Relaxed structures: amorphous Ta68Nb24La8 oxide

A learned potential made each cell by melting and quenching, and DFT then relaxed it at 0 K.

A cell of the glass, with its volume free (La2Nb7O68Ta19), relaxed in r2SCAN+rVV10:
96
Lattice="11.1284 0 0 0 11.1284 0 0 0 11.1284" pbc="T T T"
Nb 4.599 2.058 0.07
O 5.954 8.736 0.179
O 7.966 0.481 0.33
O 6.424 2.411 0.282
O 9.245 7.011 0.289
O 9.933 4.389 0.442
Ta 3.672 10.018 0.527
O 10.857 1.655 0.616
La 0.624 5.905 0.737
Ta 9.726 8.905 0.69
O 1.756 10.554 0.825
O 0.381 8.199 0.93
Ta 1.526 1.448 1.141
O 4.247 3.534 1.289
O 2.976 5.873 1.355
O 3.643 0.854 1.547
Ta 8.57 5.23 1.482
O 3.007 8.509 1.55
O 7.129 6.591 1.622
O 8.114 9.056 1.738
Ta 7.432 1.779 1.812
O 1.736 3.062 2.136
O 7.904 3.604 2.216
O 5.216 10.03 2.189
Nb 6.357 8.515 2.306
O 10.461 9.895 2.291
Ta 1.314 9.477 2.486
O 8.832 0.869 2.722
O 9.883 5.908 2.696
O 0.95 0.564 2.821
O 6.035 1.297 2.874
O 4.959 7.322 2.861
Ta 3.187 6.747 3.094
O 1.378 7.679 3.24
O 1.365 5.329 3.439
O 2.885 10.242 3.396
Ta 4.357 0.279 3.516
Ta 10.334 0.321 3.692
Ta 2.581 3.592 3.819
O 3.824 4.984 3.757
O 3.57 1.953 4.048
O 6.994 8.921 4.016
Ta 11 6.176 4.341
O 10.499 2.073 4.369
O 0.577 9.92 4.456
O 9.865 7.868 4.598
O 3.286 7.297 4.969
O 4.976 10.562 5.045
O 9.443 10.56 5.148
O 10.442 4.772 5.298
O 1.634 3.585 5.392
Nb 8.026 8.169 5.404
O 7.869 6.308 5.453
O 0.705 7.209 5.883
Nb 10.989 9.082 5.994
Nb 11.013 2.733 6.119
O 0.961 1.382 6.477
O 7.157 10.725 6.514
O 6.53 8.067 6.589
O 9.321 1.737 6.744
Ta 2.655 7.577 6.665
O 9.126 8.782 6.873
Ta 5.344 10.029 6.92
O 5.388 5.251 6.955
O 1.62 9.164 6.984
Ta 8.915 11.104 7.1
Nb 6.868 6.086 7.169
O 4.14 8.518 7.273
O 10.752 10.443 7.365
O 4.243 0.214 7.507
O 2.386 5.969 7.622
O 10.817 3.788 7.856
O 8.257 4.975 8.033
La 2.051 0.293 8.331
O 2.249 3.032 8.254
Nb 1.446 4.557 8.497
O 6.124 9.888 8.721
O 6.857 7.018 8.892
O 8.376 0.078 8.995
O 0.038 1.224 9.092
Ta 9.357 4.454 9.466
O 11.001 5.488 9.565
O 8.971 2.669 9.772
O 4.463 3.427 9.922
O 3.231 9.73 9.951
Ta 9.835 0.966 10.236
O 2.28 4.997 10.231
O 8.187 8.84 10.312
Ta 6.93 10.329 10.278
O 2.543 1.644 10.645
O 7.829 5.194 10.642
O 10.302 10.251 10.645
Ta 7.154 7.111 10.682
O 5.32 6.175 10.83
O 5.241 0.128 10.87
Ta 4.007 4.93 11.108

A cell of the glass, with its volume free (La2Nb7O73Ta21), relaxed in r2SCAN+rVV10:
103
Lattice="11.3086 0 0 0 11.3086 0 0 0 11.3086" pbc="T T T"
Ta 5.767 2.8 0.119
O 6.526 4.502 0.095
O 5.979 9.711 0.131
Nb 7.311 11.298 0.133
O 2.317 8.317 0.245
Ta 4.145 9.2 0.314
Ta 0.466 8.144 0.429
O 10.656 2.863 0.52
O 9.582 7.779 0.507
La 9.813 5.366 0.689
O 7.228 1.851 0.862
O 1.35 4.692 1.073
O 3.439 10.819 1.051
Nb 2.951 3.788 1.239
O 4.064 5.388 1.317
Ta 1.669 0.104 1.415
O 7.013 7.403 1.504
O 1.872 2.004 1.559
O 7.638 10.675 1.741
O 0.237 6.807 1.833
O 0.585 9.57 1.782
O 4.736 2.608 1.888
Ta 5.269 6.71 1.907
O 4.406 8.348 2.078
O 11.064 0.553 2.265
Nb 10.987 2.398 2.321
O 8.225 5.089 2.549
O 10.858 4.461 3.014
Ta 1.289 5.611 3.02
O 9.302 2.483 3.1
O 2.656 4.303 3.214
O 1.852 11.012 3.409
O 9.529 9.819 3.502
O 2.317 7.12 3.554
Nb 4.989 2.043 3.696
O 5.328 6.165 3.693
Ta 11.297 10.01 3.695
O 6.331 0.909 3.883
Ta 9.003 4.237 3.92
O 0.812 2.372 4.038
La 7.537 10.237 4.4
O 3.535 1.239 4.468
O 5.235 3.644 4.546
O 0.375 8.493 4.697
Ta 1.639 1.033 4.949
O 0.715 5.83 4.892
O 7.731 7.866 5.026
O 7.692 3.562 5.094
O 0.154 11.187 5.23
O 9.467 5.701 5.314
Nb 4.88 5.319 5.419
Ta 1.877 7.529 5.445
O 8.673 0.765 5.563
O 10.1 3.253 5.846
O 3.425 6.388 5.765
O 2.723 9.148 6.056
Nb 11.144 4.728 6.325
O 6.262 6.086 6.314
Ta 8.126 6.689 6.326
Ta 8.342 2.272 6.432
O 1.457 3.921 6.454
O 2.116 1.502 6.734
O 4.132 4.05 6.835
O 7.338 9.969 6.768
O 6.536 1.916 7.055
O 1.177 6.973 7.204
O 4.719 8.233 7.498
O 4.673 11.132 7.519
O 8.793 7.839 7.636
Ta 2.822 3.073 7.667
O 8.067 4.978 7.721
Ta 3.539 9.716 7.738
O 10.965 5.098 8.111
O 9.049 2.201 8.224
Ta 8.113 9.611 8.342
O 1.718 10.293 8.284
O 9.884 10.444 8.277
Ta 5.714 1.183 8.593
O 3.943 1.978 8.698
Ta 1.366 5.988 8.883
O 2.003 4.193 9.015
O 5.724 5.655 8.957
O 7.058 11.185 9.043
O 3.094 6.706 9.116
O 0.132 1.44 9.174
Ta 4.969 7.319 9.174
Ta 0.206 10.76 9.245
O 6.774 8.29 9.308
Ta 7.39 4.725 9.43
O 6.472 2.937 9.455
O 3.916 9.305 9.638
Nb 9.896 2.218 9.937
O 9.073 3.981 10.181
O 11.226 9.161 10.213
O 8.074 6.336 10.358
O 0.454 6.526 10.42
O 8.433 9.733 10.532
O 5.511 0.945 10.62
O 9.096 0.816 10.707
O 3.85 3.279 11.005
O 1.009 11.289 11.005
O 4.978 7.357 11.114
Ta 7.79 8.05 11.182

A cell of the glass, with its volume free (La2Nb7O73Ta21), relaxed in r2SCAN+rVV10:
103
Lattice="11.3713 0 0 0 11.3713 0 0 0 11.3713" pbc="T T T"
Nb 2.136 0.281 0.013
O 1.801 3.88 0.033
Nb 11.249 3.16 0.114
O 5.006 3.6 0.28
O 0.606 7.756 0.318
O 7.022 2.008 0.39
O 5.423 11.296 0.448
O 0.833 1.449 0.52
O 6.657 6.345 0.6
O 10.785 10.355 0.609
Ta 6.785 10.021 0.792
O 9.455 2.142 0.9
O 9.373 6.229 1.023
O 3.58 1.74 1.197
Nb 3.1 3.604 1.291
O 8.395 8.905 1.253
O 2.61 10.463 1.418
O 11.035 4.215 1.585
O 7.903 4.164 1.667
Nb 6.038 4.918 1.681
Nb 3.75 9.014 1.793
O 4.055 5.089 1.941
O 5.739 8.929 1.857
O 7.835 11.345 1.898
Nb 9.699 10.314 2.086
Ta 7.972 2.102 2.365
Ta 9.53 4.896 2.68
O 2.717 7.774 2.67
O 6.185 2.838 2.799
O 2.037 3.191 2.826
O 9.957 0.551 3.218
O 10.297 9.106 3.191
O 6.166 5.648 3.337
O 9.142 3.118 3.44
O 4.18 9.968 3.455
O 8.894 6.248 3.676
O 11.014 4.658 4.117
O 7.573 1.305 4.203
O 0.456 7.355 4.345
Ta 1.335 4.003 4.357
O 4.625 1.068 4.513
Nb 2.193 7.421 4.548
O 2.414 5.465 4.555
Ta 5.87 2.42 4.773
O 4.758 3.913 4.819
O 4.348 7.209 4.793
O 2.066 0.421 5.048
Ta 9.304 0.563 5.047
Ta 3.685 10.794 4.999
Ta 5.374 5.795 5.196
La 9.497 7.926 5.194
O 8.773 10.261 5.255
O 7.301 3.765 5.501
O 2.476 9.176 5.494
O 1.502 2.966 5.874
O 6.885 6.607 5.995
O 10.927 0.884 6.204
O 11.171 8.94 6.439
O 4.915 10.516 6.394
O 8.598 1.438 6.633
O 1.871 6.997 6.655
Ta 1.719 1.196 6.797
O 6.087 1.92 6.76
O 4.444 5.447 6.904
O 9.334 6.232 7.009
Ta 7.631 3.148 7.223
Ta 1.371 8.92 7.296
O 3.507 1.23 7.355
O 9.657 3.445 7.567
O 1.582 10.775 7.551
O 8.413 8.488 7.658
Ta 7.63 6.575 7.825
Ta 5.172 0.265 7.976
Ta 10.173 1.61 7.985
Ta 3.167 6.215 8.021
O 7.068 4.721 8.094
O 0.651 1.996 8.205
O 6.966 10.874 8.159
O 3.248 8.274 8.262
La 11.013 5.544 8.408
O 6.1 7.647 8.417
O 1.875 5.044 8.539
O 9.712 11.037 8.467
O 0.528 8.099 8.891
Ta 8.343 9.858 8.905
O 8.072 2.091 8.986
O 4.597 10.272 9.118
O 5.587 1.605 9.383
Ta 4.734 8.328 9.548
O 8.411 6.417 9.662
O 4.128 6.466 9.657
O 10.349 1.699 10.031
O 3.332 1.109 10.247
O 10.617 4.289 10.235
O 9.467 8.665 10.265
O 1.412 10.347 10.274
O 6.752 8.876 10.533
Ta 0.042 8.976 10.597
Ta 8.527 1.449 10.663
O 8.104 10.998 10.683
Ta 5.048 1.707 11.168
O 4.018 8.546 11.339
Ta 8.297 7.253 11.369
